Relaxed structures: Ba3Be on amorphous ZrO2

The learned potential PET-MAD made the oxide and the electrode by melting and quenching. DFT then relaxed the atoms toward forces of 0.1 eV/Å.

A periodic stack of oxide and electrode (Ba19Be6O84Zr42), relaxed in r2SCAN:
151
Lattice="10.5 0 0 0 10.5 0 0 0 26.8839" pbc="T T T"
O 0.697 1.12 0.071
Zr 7.958 2.693 0.284
O 8.843 4.742 0.333
Zr 1.676 5.806 0.344
Zr 6.93 6.18 0.309
Zr 2.216 2.542 0.479
O 6.099 1.867 0.692
O 7.429 8.204 0.657
O 8.647 0.734 0.814
O 5.035 6.619 0.816
O 6.529 4.286 0.954
O 2.549 7.364 1.374
O 3.711 1.543 1.672
O 2.578 4.33 1.69
Zr 5.464 0.251 1.788
O 9.661 9.069 1.751
Zr 4.917 3.584 1.857
O 0.334 6.004 1.888
O 4.431 9.016 1.887
Zr 10.272 0.697 2.007
O 8.871 2.862 2.217
O 7.742 6.278 2.24
O 1.299 2.081 2.428
Zr 9.205 4.9 2.568
O 1.383 9.924 2.582
Zr 4.202 7.03 2.796
Zr 8.023 8.227 2.832
O 6.958 10.025 2.851
Zr 0.974 7.888 2.963
O 6.099 2.504 3.23
O 4.849 5.097 3.235
Zr 2.637 0.737 3.422
O 2.394 6.372 3.738
O 4.605 0.359 3.835
Zr 1.971 4.317 3.84
O 9.629 7.297 3.818
O 5.974 7.578 3.779
O 9.636 0.923 3.922
O 0.04 4.203 3.991
Zr 8.078 2.29 4.193
O 3.266 2.738 4.156
O 7.936 4.366 4.296
Zr 5.916 9.461 4.787
O 7.873 8.871 4.935
Zr 5.048 2.235 5.067
Zr 6.162 5.618 5.071
O 6.734 1.01 5.256
O 1.984 0.593 5.412
Zr 9.673 8.243 5.71
O 1.997 4.82 5.845
O 4.444 6.452 5.812
Zr 10.466 0.678 5.862
Zr 2.34 6.94 5.871
O 5.601 3.866 5.986
O 8.967 2.164 6.075
Ba 9.608 4.731 6.481
O 7.327 6.3 6.457
Zr 3.409 10.152 6.687
O 4.358 1.466 6.829
O 0.417 7.058 6.81
O 5.45 9.472 6.779
O 9.698 9.834 7.149
O 2.871 8.293 7.356
Ba 7.281 0.753 7.701
Ba 3.128 3.496 7.715
Ba 5.415 7.268 8.072
Ba 0.789 8.6 8.937
Ba 2.08 0.936 11.934
Ba 1.825 5.715 12.13
Ba 6.855 0.208 12.417
Ba 7.058 6.133 12.424
Ba 9.37 3.173 14.371
Ba 4.087 8.405 14.489
Ba 9.897 8.645 14.47
Ba 4.672 3.533 14.906
Be 7.027 7.838 15.248
Be 8.2 6.024 15.545
Be 6.19 6.171 16.279
Be 7.454 4.508 16.794
Ba 6.329 10.34 17.371
Ba 0.084 4.507 17.979
Be 5.962 4.965 18.162
Ba 9.938 0.917 18.629
Ba 3.633 7.334 18.839
Be 7.42 3.709 18.872
Ba 8.095 7.291 18.889
Ba 3.386 2.745 18.971
O 5.863 8.587 19.391
O 8.611 3.027 19.617
O 2.161 5.159 19.592
O 1.065 2.413 19.876
O 7.831 0.088 20.198
O 9.791 5.766 20.2
O 1.565 7.762 20.49
Zr 5.732 4.867 20.802
O 0.334 0.019 20.863
Zr 7.004 1.949 20.887
O 5.284 0.692 21.048
Zr 1.146 5.832 21.072
O 4.62 3.249 21.165
Zr 6.06 9.322 21.162
Zr 8.798 4.289 21.328
O 8.075 8.318 21.482
O 3.92 8.59 21.603
Zr 1.837 9.295 21.734
Zr 0.827 2.093 21.808
O 9.005 1.916 21.878
O 0.27 4.081 21.938
Zr 9.179 10.028 21.922
O 2.556 0.768 21.961
O 7.243 5.712 22.034
Zr 4.206 1.842 22.58
O 0.007 8.636 22.715
O 6.519 2.307 22.875
O 2.373 3.096 22.96
O 2.102 6.168 23.016
O 6.001 8.208 22.979
O 7.507 10.444 23.012
Zr 7.957 7.206 23.244
O 4.664 5.583 23.378
Zr 3.996 7.517 23.4
O 8.501 3.903 23.491
O 9.754 6.285 23.622
O 10.43 0.864 23.656
Zr 6.385 4.28 23.693
O 2.316 8.846 23.729
O 4.913 0.55 24.043
Zr 8.348 1.8 23.983
O 4.534 3.246 24.204
Zr 2.898 4.534 24.249
Zr 0.781 7.508 24.415
Zr 6.259 9.627 24.64
O 7.905 8.368 24.924
O 7.426 5.7 25.11
O 4.924 8.071 25.131
Zr 9.4 4.821 25.226
Zr 1.326 0.222 25.267
O 6.806 2.886 25.322
O 7.69 0.401 25.485
O 2.68 6.592 25.487
O 10.433 9.12 25.521
O 2.869 1.521 25.617
O 9.353 2.769 25.616
Zr 4.977 1.837 25.794
O 1.596 4.087 25.937
O 0.094 6.366 26.013
O 2.365 9.408 26.312
Zr 8.757 9.434 26.612
O 5.193 10.219 26.564
O 4.115 3.421 26.792
Zr 3.895 8.411 26.857

A periodic stack of oxide and electrode (Ba19Be6O84Zr42), relaxed in r2SCAN:
151
Lattice="10.5 0 0 0 10.5 0 0 0 27.4093" pbc="T T T"
O 4.523 1.997 0.002
Zr 3.363 6.985 0.444
Zr 6.984 5.309 0.515
Zr 8.643 8.755 0.611
O 2.484 0.051 0.753
Zr 9.786 3.597 0.796
O 4.632 8.615 0.78
O 8.488 1.883 0.893
O 1.107 2.312 0.868
O 5.005 5.85 0.878
Zr 6.384 1.83 1.163
O 1.634 7.875 1.15
O 7.14 7.4 1.385
O 10.34 10.115 1.386
O 0.773 4.679 1.556
O 6.136 3.732 1.677
O 5.186 0.363 1.822
O 9.628 7.423 1.824
O 3.304 3.596 1.951
O 8.46 4.831 2.024
O 7.747 9.833 2.034
Zr 1.695 9.556 2.337
Zr 5.826 8.994 2.406
Zr 0.795 6.391 2.508
Zr 9.265 0.892 2.698
O 3.066 6.48 2.661
Zr 4.672 5.028 2.78
Zr 1.675 2.849 2.893
O 9.889 2.808 2.889
O 7.283 1.662 3.226
Zr 8.044 6.669 3.216
O 3.492 9.307 3.438
O 0.948 0.723 3.496
Zr 7.446 3.749 3.59
O 5.874 7.445 3.766
O 1.179 8.145 3.924
O 5.464 3.612 4.072
O 1.628 4.474 4.051
O 10.047 6.09 4.06
O 3.139 2.068 4.347
O 5.896 10.046 4.354
Zr 3.143 7.357 4.631
O 9.069 0.467 4.706
O 7.676 5.35 4.78
Zr 3.897 0.264 4.927
O 4.07 5.539 4.931
O 8.34 8.011 4.881
Zr 7.145 0.984 5.3
Zr 10.243 7.526 5.594
Zr 0.406 0.64 5.682
O 7.639 2.909 5.726
Zr 4.218 3.469 5.652
Zr 6.393 8.281 5.683
Zr 0.896 4.578 5.872
O 4.267 8.417 5.983
O 2.33 0.035 6.114
O 5.116 1.517 6.062
O 0.363 2.645 6.085
O 1.746 6.74 6.051
O 10.421 9.344 6.506
O 9.708 5.658 6.637
O 7.092 9.951 6.704
Zr 7.493 4.863 6.774
O 2.608 4.042 6.856
O 6.577 6.745 6.951
O 5.547 4.089 7.129
Ba 4.129 6.07 7.833
Be 9.716 5.837 8.198
Ba 1.954 9.052 8.175
Ba 8.555 9.074 8.621
Ba 6.044 2.068 8.684
Ba 0.924 2.653 8.802
Be 8.563 4.457 9.406
Ba 0.131 5.931 11.47
Ba 6.431 5.726 11.831
Ba 8.671 2.092 12.323
Ba 3.3 2.19 12.94
Be 0.49 3.294 14.225
Be 9.372 4.641 14.412
Ba 2.033 5.933 15.101
Ba 0.409 10.43 15.28
Ba 6.384 9.143 15.528
Ba 6.505 3.654 15.594
Be 9.695 3.072 15.854
Be 1.311 2.858 16.189
Ba 9.076 5.665 18.041
Ba 4.271 6.565 18.403
Ba 3.947 1.933 18.673
Ba 10.017 2.054 19.081
Ba 1.459 8.694 19.582
O 3.213 10.399 20.311
O 7.802 5.179 20.465
O 2.231 2.52 20.599
O 5.505 2.639 20.72
O 0.371 0.353 20.834
O 10.338 4.011 20.823
Zr 5.816 4.684 20.757
O 3.713 4.997 20.787
O 5.5 6.759 21.038
Ba 7.754 7.915 21.112
Zr 1.781 4.363 21.262
O 1.625 6.547 21.381
Zr 4.652 9.538 21.482
O 6.579 10.314 21.609
O 8.359 2.098 21.688
Zr 2.253 0.915 21.838
Zr 8.739 4.255 22.038
Zr 3.681 6.728 22.089
Zr 6.241 1.687 22.304
Zr 9.63 0.683 22.406
O 4.211 0.827 22.583
O 6.639 4.094 22.638
O 9.455 6.092 22.748
O 9.581 9.137 22.724
Zr 0.43 7.532 22.844
O 1.947 9.444 22.754
O 0.711 1.624 23.18
O 2.049 4.151 23.241
O 4.535 8.374 23.202
O 7.174 8.08 23.695
O 2.199 7.082 23.816
O 4.779 5.853 23.906
O 9.115 3.823 24.09
O 8.475 0.562 24.153
O 6.435 2.164 24.334
Zr 2.897 8.94 24.54
Zr 0.774 3.125 24.72
Zr 5.943 4.152 24.742
Zr 8.629 9.068 24.729
O 9.986 7.588 24.835
Zr 2.787 5.362 25.017
Zr 5.755 7.599 24.957
Zr 9.262 5.644 25.082
O 0.647 5.204 25.221
O 4.17 3.855 25.52
O 4.65 9.574 25.473
O 6.8 5.843 25.645
Zr 7.894 1.68 25.85
O 3.67 7.285 25.845
O 1.589 9.691 25.772
O 1.977 1.843 25.854
O 9.937 2.361 26.24
O 7.456 8.323 26.272
O 9.342 10.129 26.453
O 6.974 3.406 26.571
Zr 0.71 0.577 26.939
O 6.603 0.565 26.894
O 9.011 5.177 27.035
O 2.637 5.252 27.116
Zr 2.912 3.204 27.191
Zr 4.39 10.495 27.259
